Relaxed surfaces of CuV2O6 (P21/c)

Miller indices refer to the conventional cell with roughly a = 6.7 Å, b = 3.6 Å, c = 9.7 Å, beta = 99.0°. A slab's termination, or an adsorbate's site, needn't be the most stable one. Unless it was free, the lattice is the bulk crystal's, which may come from another functional.

A (001) slab (8 Cu, 48 O and 16 V atoms, net moment 8 μB), relaxed in r2SCAN:
72
Lattice="6.5725 0 0 0 7.1717 0 0 0 33.2006" pbc="T T F"
O 5.265 1.986 7.871
Cu 0.475 2.321 7.933
O 5.632 5.88 7.965
O 1.617 3.696 8.16
O 1.326 0.762 8.464
O 2.857 5.816 9.269
V 4.9 5.795 9.363
V 4.787 2.15 9.481
O 4.348 3.995 9.511
V 2.437 4.044 9.582
V 2.368 0.391 9.717
O 4.332 0.389 9.782
O 2.941 2.203 9.89
O 6.107 2.343 10.487
O 6.055 5.769 10.604
O 1.543 4.09 10.962
O 1.583 0.179 11.142
Cu 6.448 3.749 11.798
Cu 6.457 7.099 11.932
O 4.766 3.36 12.6
O 4.717 6.892 12.643
O 0.32 1.339 13.199
O 0.331 5.044 13.193
O 2.017 3.259 14.144
V 4.019 3.268 14.072
V 4.006 6.849 14.127
O 3.472 1.472 14.255
O 3.465 5.042 14.28
O 2.033 6.844 14.283
V 1.479 1.479 14.38
V 1.485 5.056 14.396
O 5.168 3.199 15.276
O 5.171 6.766 15.314
O 0.755 1.587 15.861
O 0.751 5.086 15.873
Cu 5.597 1.815 16.593
Cu 5.596 5.357 16.607
O 3.869 2.086 17.327
O 3.866 5.584 17.34
O 6.022 0.405 17.886
O 6.025 3.972 17.925
V 3.136 2.115 18.805
V 3.142 5.692 18.82
O 2.588 0.328 18.917
O 1.155 2.13 18.921
O 1.148 5.7 18.946
V 0.615 0.322 19.074
V 0.601 3.904 19.128
O 2.603 3.913 19.057
O 4.289 2.128 20.008
O 4.3 5.833 20.002
O 6.476 0.28 20.558
O 6.427 3.812 20.601
Cu 4.736 0.073 21.268
Cu 4.745 3.423 21.402
O 3.038 6.992 22.059
O 3.078 3.081 22.238
O 5.138 1.403 22.597
O 5.086 4.829 22.714
O 1.679 4.969 23.311
O 0.289 6.782 23.418
V 2.252 6.78 23.483
V 2.183 3.127 23.618
O 0.273 3.177 23.69
V 6.406 5.021 23.719
V 6.293 1.377 23.838
O 1.764 1.356 23.932
O 3.294 6.41 24.736
O 3.003 3.476 25.041
O 5.561 1.292 25.235
Cu 4.145 4.851 25.268
O 5.928 5.186 25.33

A (001) slab (4 Cu, 24 O and 8 V atoms, net moment 2 μB), relaxed in r2SCAN with the first 18 atoms held:
36
Lattice="3.5858 0 0 0 6.5725 0 0 0 32.5292" pbc="T T F"
Cu 0 0 11.94
O 0.23 4.82 12.612
O 2.166 0.399 13.249
V 0.304 4.061 14.08
O 2.1 3.513 14.2
O 0.307 2.084 14.34
V 2.097 1.536 14.461
O 0.373 5.197 15.291
O 2.023 0.777 15.929
Cu 1.793 5.596 16.6
O 1.563 3.844 17.272
O 3.212 5.996 17.909
V 1.489 3.085 18.74
O 3.279 2.537 18.86
O 1.486 1.108 19.001
V 3.282 0.56 19.121
O 1.419 4.221 19.951
O 3.356 6.373 20.589
O 1.405 5.5 7.915
Cu 1.469 0.816 8.059
O 3.248 1.491 8.351
V 1.42 4.959 9.47
O 1.414 3.015 9.584
V 3.203 2.507 9.75
O 3.198 4.453 9.74
O 1.331 6.244 10.553
O 3.272 1.715 11.183
Cu 0.142 4.675 21.317
O 0.373 2.991 21.887
O 2.402 4.938 22.506
O 0.537 0.186 23.378
V 0.513 2.259 23.447
O 2.308 1.683 23.614
V 2.317 6.301 23.696
O 0.511 3.371 24.556
O 2.315 5.746 25.155

A (102) slab (6 Cu, 36 O and 12 V atoms, net moment 6 μB), relaxed in r2SCAN with the first 18 atoms held:
54
Lattice="3.5858 0 0 0 17.7423 0 0 0 25.7232" pbc="T T F"
O 0.373 3.627 11.538
O 1.419 12.498 11.538
V 2.097 6.54 12.36
V 3.282 15.411 12.36
O 1.563 1.435 12.512
O 0.307 7.069 12.546
O 0.23 10.306 12.512
O 1.486 15.94 12.546
Cu 1.793 3.279 12.862
Cu 0 12.15 12.862
O 2.023 5.122 13.211
O 2.1 8.359 13.177
O 3.356 13.994 13.211
O 3.279 17.23 13.177
V 1.489 0.017 13.363
V 0.304 8.889 13.363
O 3.212 2.931 14.185
O 2.166 11.802 14.185
O 2.017 0.615 7.496
O 3.362 9.487 7.496
V 2.019 0.88 9.046
V 3.36 9.751 9.046
O 0.241 4.753 9.062
O 1.552 13.624 9.062
O 0.228 1.411 9.394
O 1.565 10.282 9.394
O 2.049 2.85 9.629
O 3.33 11.721 9.629
Cu 0.118 6.464 9.682
Cu 1.675 15.335 9.682
V 0.283 3.293 9.904
O 3.491 8.258 9.864
V 1.51 12.164 9.904
O 1.888 17.129 9.864
O 1.995 6.223 10.705
O 3.384 15.094 10.705
O 1.591 0.334 15.018
O 0.202 9.205 15.018
V 3.303 3.264 15.819
V 2.076 12.136 15.819
O 1.698 7.17 15.859
O 0.095 16.042 15.859
Cu 3.468 0.093 16.042
Cu 1.911 8.964 16.042
O 1.537 3.707 16.094
O 0.256 12.578 16.094
O 3.357 5.146 16.329
O 2.021 14.017 16.329
O 3.345 1.804 16.661
V 1.567 5.677 16.677
O 2.034 10.675 16.661
V 0.226 14.548 16.677
O 1.569 5.942 18.227
O 0.224 14.813 18.227

A (100) slab (8 Cu, 48 O and 16 V atoms, net moment 8 μB), relaxed in r2SCAN with the first 28 atoms held:
72
Lattice="7.1717 0 0 0 9.5225 0 0 0 27.4259" pbc="T T F"
V 1.489 3.499 11.693
V 5.075 3.499 11.693
V 0.304 8.261 11.693
V 3.89 8.261 11.693
O 0.23 0.331 12.135
O 3.816 0.331 12.135
O 1.563 5.092 12.135
O 5.149 5.092 12.135
O 1.419 2.547 13.054
O 5.005 2.547 13.054
O 0.373 7.308 13.054
O 3.959 7.308 13.054
Cu 0 1.347 13.713
Cu 3.586 1.347 13.713
Cu 1.793 6.109 13.713
Cu 5.379 6.109 13.713
O 2.166 0.148 14.372
O 5.752 0.148 14.372
O 3.212 4.909 14.372
O 6.798 4.909 14.372
O 3.356 2.364 15.291
O 6.942 2.364 15.291
O 2.023 7.125 15.291
O 5.609 7.125 15.291
V 3.282 3.956 15.732
V 6.868 3.956 15.732
V 2.097 8.718 15.732
V 5.683 8.718 15.732
O 2.938 3.378 7.761
O 6.027 8.139 7.761
O 7.101 3.622 7.853
Cu 1.525 4.549 7.919
O 1.864 8.383 7.853
Cu 0.268 9.31 7.919
O 6.684 1.154 8.837
O 2.28 5.916 8.837
O 3.384 1.087 9.013
O 5.581 5.848 9.013
V 3.263 2.64 9.278
V 6.792 2.752 9.257
V 5.702 7.401 9.278
V 2.173 7.514 9.257
O 5.054 3.128 9.685
O 3.91 7.889 9.685
O 1.441 2.85 9.841
O 0.352 7.611 9.841
O 3.275 3.233 11.192
O 6.836 3.252 11.18
O 2.128 8.013 11.18
O 5.69 7.994 11.192
O 1.467 4.234 16.243
O 5.059 4.199 16.239
O 0.326 8.996 16.243
O 3.905 8.96 16.239
O 3.259 4.738 17.599
O 5.706 9.499 17.599
O 6.833 3.984 17.713
O 2.132 8.745 17.713
V 4.973 4.189 18.217
V 1.393 4.617 18.175
V 3.992 8.95 18.217
V 0.4 9.378 18.175
O 0.936 1.305 18.743
O 0.857 6.066 18.743
O 4.442 2.809 18.928
O 4.522 7.571 18.928
Cu 2.669 2.057 19.239
Cu 6.296 6.819 19.239
O 3.589 0.471 19.449
O 5.375 5.233 19.449
O 1.786 3.672 19.486
O 0.007 8.433 19.486
